Relaxed structures: Fm-3m BaO(100) on Amm2 BaTiO3(100)

1 cell of BaO(100) on 1 of BaTiO3(100), with [01-1] along [011]; the film is strained by +3.0% and +2.8% in the plane and −1.6% along its normal. The learned potential PET-MAD placed the film on the substrate, for up to three pairs of terminations. DFT then relaxed up to 6 Å on each side of the interface, with the rest of the substrate held and the rest of the film rigid, and the same atoms of each slab alone.

The interface (12 Ba, 22 O and 5 Ti atoms), relaxed in r2SCAN+rVV10:
39
Lattice="4.0134 0 0 0.0106 4.0134 0 0 0 50.4" pbc="T T F"
O 2.067 2.065 7.194
Ba 0.015 4.011 7.241
O 2.048 0.068 9.1
O 0.071 2.046 9.1
Ti 1.984 1.973 9.086
Ba 0.006 0.003 11.137
O 2.067 2.062 11.128
O 2.055 0.081 13.098
Ti 1.97 1.965 13.098
O 0.087 2.055 13.098
Ba 0.005 0.005 15.084
O 2.067 2.062 15.084
O 2.055 0.081 17.07
Ti 1.97 1.965 17.07
O 0.087 2.055 17.07
Ba 0.005 0.005 19.056
O 2.067 2.062 19.056
O 2.055 0.088 21.041
Ti 1.963 1.957 21.044
O 0.093 2.054 21.041
Ba 0.004 0.003 23.013
O 2.069 2.063 23.024
O 2.048 0.076 25.027
O 0.081 2.047 25.027
Ti 1.973 1.968 25.039
Ba 0.009 0.009 26.919
O 2.064 2.059 26.978
O 0 0.014 29.692
Ba 2.034 2.016 29.679
Ba 0.021 0.011 32.375
O 2.033 2.017 32.375
O 0.021 0.011 35.09
Ba 2.033 2.017 35.09
Ba 0.021 0.011 37.805
O 2.033 2.017 37.805
Ba 2.037 2.022 40.537
O 0.005 0.012 40.593
O 2.023 2.005 43.089
Ba 0.018 0.01 43.203

The strained slab of Fm-3m BaO(100) alone (7 Ba and 7 O atoms), relaxed in r2SCAN+rVV10:
14
Lattice="4.0134 0 0 0.0106 4.0134 0 0 0 30.24" pbc="T T F"
Ba 0.057 0.006 7.025
O 1.845 1.999 7.141
O 0.016 0.001 9.624
Ba 2.058 2.013 9.688
Ba 0.023 0.005 12.413
O 2.035 2.012 12.413
O 0.023 0.005 15.128
Ba 2.035 2.012 15.128
Ba 0.023 0.005 17.843
O 2.035 2.012 17.843
O 0.007 0.006 20.631
Ba 2.038 2.016 20.575
O 2.024 1.999 23.127
Ba 0.019 0.004 23.241
